Relaxed point defects in SiGe (R-3m)

Each is one defect in a periodic cell, named by the atoms that it adds and removes. Nearby atoms may have rearranged, and its site needn't be the most stable one. Unless it was free, the lattice is the bulk crystal's, which may come from another functional.

One interstitial Ge atom (Ge29Si28, charge +1, atomic moments summing to 0.3 μB), loosely relaxed in r2SCAN:
57
Lattice="-9.8161 3.4004 0 -1.9632 10.2012 0 -1.9632 -1.1335 -12.8295" pbc="T T T"
Si -7.842 2.257 -11.658
Si -3.915 2.394 -11.701
Si -9.903 5.574 -11.681
Si -5.912 5.629 -11.684
Si -11.703 9.039 -11.675
Si -7.856 9.088 -11.694
Si -3.905 9.079 -11.67
Si -3.93 0.158 -10.986
Si -7.972 6.75 -10.978
Si -9.801 3.371 -10.896
Si -5.912 3.401 -10.899
Si -3.849 6.735 -10.937
Si -11.766 6.817 -10.901
Si -9.784 10.216 -10.916
Ge -5.922 7.978 -10.079
Ge -9.813 3.388 -8.502
Ge -5.894 3.39 -8.501
Ge -11.789 6.796 -8.501
Ge -7.914 6.769 -8.48
Ge -3.884 6.761 -8.47
Ge -9.823 10.192 -8.517
Ge -5.893 10.25 -8.482
Ge -5.914 1.136 -7.631
Ge -1.924 1.137 -7.637
Ge -7.838 4.505 -7.633
Ge -3.924 4.496 -7.622
Ge -9.836 7.95 -7.629
Ge -11.749 11.341 -7.627
Ge -5.876 7.924 -7.478
Ge -1.975 1.131 -5.192
Ge -7.866 4.531 -5.188
Ge -3.937 4.526 -5.182
Ge -9.83 7.939 -5.188
Ge -11.78 11.332 -5.186
Ge -7.86 11.337 -5.183
Ge -5.895 7.922 -5.033
Ge -9.816 5.671 -4.352
Ge -7.847 2.269 -4.331
Ge -3.917 2.264 -4.338
Ge -5.887 5.627 -4.304
Ge -1.965 5.671 -4.346
Ge -7.871 9.082 -4.314
Ge -3.891 9.081 -4.316
Si -9.826 5.674 -1.951
Si -3.927 2.272 -1.934
Si -5.902 5.648 -1.91
Si -1.967 5.679 -1.944
Si -7.866 9.065 -1.914
Si -3.923 9.075 -1.92
Si -9.814 12.468 -1.928
Si -9.811 3.415 -1.196
Si -5.885 3.394 -1.177
Si -1.959 3.423 -1.218
Si -7.863 6.796 -1.202
Si -3.932 6.806 -1.208
Si -9.819 10.21 -1.195
Si -5.889 10.206 -1.21

One interstitial Ge atom (Ge29Si28, charge -1, atomic moments summing to 0.4 μB), loosely relaxed in r2SCAN:
57
Lattice="-9.8161 3.4004 0 -1.9632 10.2012 0 -1.9632 -1.1335 -12.8295" pbc="T T T"
Ge -6.724 8.076 -11.986
Si -7.926 10.252 -12.022
Si -7.893 2.331 -11.609
Si -3.817 2.26 -11.633
Si -5.833 5.418 -11.592
Si -9.862 5.623 -11.642
Si -3.922 8.996 -11.636
Si -11.772 9.072 -11.628
Si -3.819 0.038 -10.887
Si -5.812 3.225 -10.862
Si -9.849 3.414 -10.901
Si -3.954 6.738 -10.905
Si -11.727 6.854 -10.888
Si -9.912 10.303 -10.864
Si -7.834 6.39 -10.8
Ge -9.814 3.382 -8.494
Ge -5.877 3.354 -8.468
Ge -11.766 6.779 -8.488
Ge -3.916 6.776 -8.511
Ge -9.806 10.175 -8.474
Ge -5.9 10.165 -8.488
Ge -7.848 6.727 -8.444
Ge -3.902 4.524 -7.653
Ge -5.87 1.099 -7.603
Ge -1.95 1.108 -7.63
Ge -7.833 4.476 -7.589
Ge -9.79 7.906 -7.628
Ge -5.867 7.897 -7.639
Ge -11.763 11.315 -7.638
Ge -1.966 1.119 -5.179
Ge -7.833 4.503 -5.15
Ge -3.913 4.557 -5.221
Ge -9.79 7.922 -5.177
Ge -5.866 7.937 -5.181
Ge -11.775 11.333 -5.19
Ge -7.829 11.331 -5.16
Ge -7.828 2.242 -4.308
Ge -3.895 2.32 -4.349
Ge -9.794 5.646 -4.328
Ge -5.859 5.67 -4.325
Ge -1.931 5.665 -4.337
Ge -7.816 9.065 -4.31
Ge -3.892 9.06 -4.284
Si -3.91 2.31 -1.948
Si -9.794 5.645 -1.923
Si -1.944 5.643 -1.924
Si -5.878 5.653 -1.915
Si -7.864 9.052 -1.896
Si -9.799 12.455 -1.91
Si -3.923 9.026 -1.827
Si -5.904 10.251 -1.283
Si -9.791 3.386 -1.163
Si -1.923 3.386 -1.166
Si -7.834 6.789 -1.164
Si -9.809 10.199 -1.156
Si -5.88 3.401 -1.15
Si -3.903 6.739 -1.133

One interstitial Si atom (Ge28Si29, charge +2), relaxed in r2SCAN:
57
Lattice="-9.8161 3.4004 0 -1.9632 10.2012 0 -1.9632 -1.1335 -12.8295" pbc="T T T"
Si -7.843 2.252 -11.697
Si -3.908 2.351 -11.722
Si -9.873 5.606 -11.698
Si -5.901 5.625 -11.711
Si -11.723 9.038 -11.707
Si -7.857 9.081 -11.712
Si -3.894 9.076 -11.697
Si -3.902 0.084 -10.972
Si -7.897 6.765 -10.957
Si -3.865 6.755 -10.953
Si -9.788 3.382 -10.922
Si -5.898 3.387 -10.926
Si -11.768 6.809 -10.919
Si -9.792 10.209 -10.929
Si -5.892 7.956 -10.009
Ge -9.818 3.405 -8.528
Ge -5.896 3.384 -8.531
Ge -11.793 6.808 -8.523
Ge -7.916 6.767 -8.483
Ge -3.893 6.77 -8.494
Ge -9.839 10.198 -8.536
Ge -5.902 10.251 -8.494
Ge -1.928 1.148 -7.655
Ge -11.761 11.358 -7.65
Ge -5.927 1.136 -7.648
Ge -7.834 4.496 -7.646
Ge -3.936 4.499 -7.648
Ge -9.84 7.958 -7.643
Ge -5.89 7.93 -7.501
Ge -1.976 1.138 -5.216
Ge -7.871 4.531 -5.206
Ge -3.936 4.533 -5.208
Ge -9.832 7.936 -5.205
Ge -11.785 11.33 -5.211
Ge -7.86 11.343 -5.203
Ge -5.899 7.929 -5.049
Ge -7.852 2.269 -4.364
Ge -3.918 2.268 -4.369
Ge -9.816 5.67 -4.374
Ge -1.965 5.671 -4.373
Ge -3.891 9.087 -4.353
Ge -5.889 5.63 -4.341
Ge -7.879 9.09 -4.344
Si -3.928 2.271 -1.966
Si -9.823 5.667 -1.975
Si -1.97 5.669 -1.971
Si -3.924 9.071 -1.957
Si -9.816 12.463 -1.961
Si -5.903 5.654 -1.944
Si -7.864 9.067 -1.943
Si -9.81 3.404 -1.228
Si -5.884 3.391 -1.217
Si -1.955 3.408 -1.242
Si -7.855 6.797 -1.224
Si -3.929 6.803 -1.239
Si -9.822 10.204 -1.228
Si -5.88 10.204 -1.238

One interstitial Si atom (Ge28Si29, charge -2), loosely relaxed in r2SCAN:
57
Lattice="-9.8161 3.4004 0 -1.9632 10.2012 0 -1.9632 -1.1335 -12.8295" pbc="T T T"
Si -7.936 9.887 -11.926
Si -6.602 7.994 -11.761
Si -3.775 2.217 -11.655
Si -9.827 5.656 -11.664
Si -7.85 2.317 -11.646
Si -5.809 5.316 -11.601
Si -3.842 9.038 -11.602
Si -11.807 9.091 -11.633
Si -3.819 -0.01 -10.909
Si -5.766 3.153 -10.865
Si -9.786 3.447 -10.915
Si -4.018 6.77 -10.941
Si -11.72 6.865 -10.926
Si -9.925 10.307 -10.88
Si -7.764 6.322 -10.803
Ge -3.929 6.805 -8.551
Ge -5.876 3.341 -8.476
Ge -9.802 3.386 -8.511
Ge -7.834 6.706 -8.453
Ge -11.772 6.784 -8.523
Ge -9.815 10.185 -8.487
Ge -5.891 10.164 -8.512
Ge -1.946 1.115 -7.651
Ge -3.906 4.55 -7.701
Ge -9.788 7.901 -7.667
Ge -5.866 1.09 -7.616
Ge -7.83 4.467 -7.579
Ge -5.87 7.907 -7.634
Ge -11.776 11.32 -7.638
Ge -3.908 4.589 -5.267
Ge -1.957 1.082 -5.192
Ge -9.798 7.935 -5.214
Ge -5.827 7.975 -5.17
Ge -7.843 11.334 -5.176
Ge -11.839 11.381 -5.177
Ge -7.833 4.512 -5.146
Ge -3.887 2.343 -4.446
Ge -1.927 5.696 -4.363
Ge -7.844 2.242 -4.319
Ge -9.806 5.662 -4.345
Ge -5.857 5.691 -4.347
Ge -7.82 9.064 -4.334
Ge -3.91 9.09 -4.078
Si -3.925 2.382 -2.075
Si -1.951 5.648 -1.945
Si -9.808 5.654 -1.933
Si -5.897 5.668 -1.937
Si -7.879 9.089 -1.925
Si -9.829 12.462 -1.918
Si -4.022 9.053 -1.352
Si -5.975 10.388 -1.305
Si -5.892 3.412 -1.193
Si -1.94 3.393 -1.195
Si -7.84 6.823 -1.187
Si -9.83 10.213 -1.165
Si -9.791 3.41 -1.118
Si -3.92 6.699 -1.115

One interstitial Si atom (Ge28Si29, charge +1, atomic moments summing to 0.3 μB), loosely relaxed in r2SCAN:
57
Lattice="-9.8161 3.4004 0 -1.9632 10.2012 0 -1.9632 -1.1335 -12.8295" pbc="T T T"
Si -7.842 2.259 -11.678
Si -3.908 2.394 -11.718
Si -9.89 5.581 -11.694
Si -5.911 5.645 -11.695
Si -11.72 9.05 -11.691
Si -7.844 9.08 -11.702
Si -3.926 9.072 -11.678
Si -3.938 0.147 -10.996
Si -7.945 6.762 -10.978
Si -9.808 3.372 -10.915
Si -5.913 3.406 -10.917
Si -11.761 6.823 -10.918
Si -3.879 6.751 -10.936
Si -9.784 10.212 -10.941
Si -5.917 8.006 -10.153
Ge -9.808 3.384 -8.521
Ge -5.888 3.382 -8.519
Ge -11.782 6.791 -8.52
Ge -7.898 6.772 -8.508
Ge -3.891 6.759 -8.495
Ge -9.822 10.186 -8.541
Ge -5.892 10.229 -8.513
Ge -5.911 1.126 -7.653
Ge -1.924 1.129 -7.662
Ge -7.832 4.504 -7.655
Ge -11.748 11.333 -7.65
Ge -3.918 4.492 -7.641
Ge -9.828 7.944 -7.649
Ge -5.873 7.916 -7.555
Ge -1.975 1.127 -5.216
Ge -7.864 4.529 -5.208
Ge -3.934 4.524 -5.2
Ge -9.826 7.935 -5.206
Ge -11.78 11.331 -5.209
Ge -7.859 11.332 -5.201
Ge -5.894 7.918 -5.095
Ge -7.847 2.267 -4.351
Ge -3.916 2.261 -4.358
Ge -9.816 5.666 -4.373
Ge -1.961 5.671 -4.366
Ge -5.884 5.632 -4.331
Ge -7.861 9.074 -4.338
Ge -3.898 9.074 -4.346
Si -3.927 2.27 -1.953
Si -9.825 5.672 -1.969
Si -1.968 5.678 -1.963
Si -5.902 5.653 -1.934
Si -7.866 9.065 -1.936
Si -3.927 9.073 -1.947
Si -9.815 12.47 -1.946
Si -9.816 3.412 -1.211
Si -5.884 3.396 -1.199
Si -1.957 3.42 -1.236
Si -7.861 6.796 -1.218
Si -3.932 6.808 -1.223
Si -9.819 10.21 -1.214
Si -5.887 10.204 -1.223

One interstitial Si atom (Ge28Si29, charge -1, atomic moments summing to 0.4 μB), loosely relaxed in r2SCAN:
57
Lattice="-9.8161 3.4004 0 -1.9632 10.2012 0 -1.9632 -1.1335 -12.8295" pbc="T T T"
Si -6.711 8.014 -12.009
Si -7.916 10.015 -11.911
Si -7.88 2.32 -11.623
Si -3.789 2.274 -11.641
Si -5.817 5.388 -11.595
Si -9.844 5.614 -11.647
Si -3.942 8.983 -11.635
Si -11.772 9.075 -11.63
Si -3.82 0.059 -10.909
Si -5.796 3.204 -10.86
Si -9.851 3.397 -10.907
Si -3.961 6.731 -10.909
Si -11.706 6.858 -10.892
Si -7.797 6.384 -10.837
Si -9.924 10.309 -10.845
Ge -9.816 3.383 -8.501
Ge -5.874 3.356 -8.469
Ge -7.839 6.738 -8.471
Ge -11.763 6.785 -8.491
Ge -3.918 6.785 -8.514
Ge -9.819 10.19 -8.453
Ge -5.902 10.174 -8.503
Ge -3.9 4.532 -7.662
Ge -5.869 1.104 -7.602
Ge -1.951 1.11 -7.636
Ge -7.835 4.486 -7.607
Ge -9.783 7.911 -7.638
Ge -5.867 7.909 -7.641
Ge -11.777 11.327 -7.617
Ge -1.964 1.108 -5.179
Ge -7.837 4.515 -5.164
Ge -3.913 4.572 -5.231
Ge -9.789 7.927 -5.185
Ge -5.861 7.953 -5.177
Ge -7.835 11.335 -5.161
Ge -11.799 11.351 -5.165
Ge -3.892 2.33 -4.384
Ge -7.833 2.252 -4.318
Ge -9.798 5.653 -4.335
Ge -5.863 5.68 -4.335
Ge -1.928 5.673 -4.345
Ge -7.817 9.07 -4.307
Ge -3.909 9.071 -4.21
Si -3.912 2.342 -1.997
Si -9.794 5.649 -1.928
Si -1.941 5.642 -1.933
Si -5.887 5.656 -1.923
Si -7.86 9.071 -1.892
Si -9.805 12.458 -1.917
Si -3.957 9.032 -1.695
Si -5.925 10.316 -1.27
Si -9.789 3.392 -1.156
Si -5.882 3.403 -1.166
Si -1.921 3.39 -1.175
Si -7.835 6.801 -1.167
Si -9.813 10.204 -1.16
Si -3.906 6.719 -1.128
